Relaxed structures: Fm-3m Au(111) on Aea2 Si2CN4(100)

5 cells of Au(111) on 1 of Si2CN4(100), with [1-21] along [001]; the film is strained by −4.0% and −4.1% in the plane and +5.4% along its normal. The learned potential PET-MAD placed the film on the substrate, for up to three pairs of terminations. DFT then relaxed up to 6 Å on each side of the interface, with the rest of the substrate held and the rest of the film rigid, and the same atoms of each slab alone.

The strained slab of Fm-3m Au(111) alone (Au25), relaxed in r2SCAN+rVV10:
25
Lattice="4.8351 0 0 2.4176 6.9684 0 0 0 24" pbc="T T F"
Au 1.901 0.838 6.945
Au 4.319 2.232 6.945
Au 1.901 3.625 6.944
Au 4.319 5.019 6.946
Au 6.736 6.412 6.945
Au 5.094 0.854 9.507
Au 2.677 2.248 9.508
Au 5.095 3.641 9.507
Au 2.677 5.035 9.508
Au 5.095 6.428 9.508
Au 3.461 0.861 12.007
Au 1.043 2.255 12.007
Au 3.461 3.648 12.007
Au 5.878 5.042 12.007
Au 3.461 6.436 12.007
Au 1.848 0.867 14.522
Au 4.265 2.261 14.522
Au 1.848 3.654 14.522
Au 4.265 5.048 14.522
Au 6.683 6.442 14.522
Au 5.069 0.866 17.1
Au 2.651 2.26 17.1
Au 5.069 3.653 17.1
Au 2.651 5.047 17.1
Au 5.069 6.441 17.1
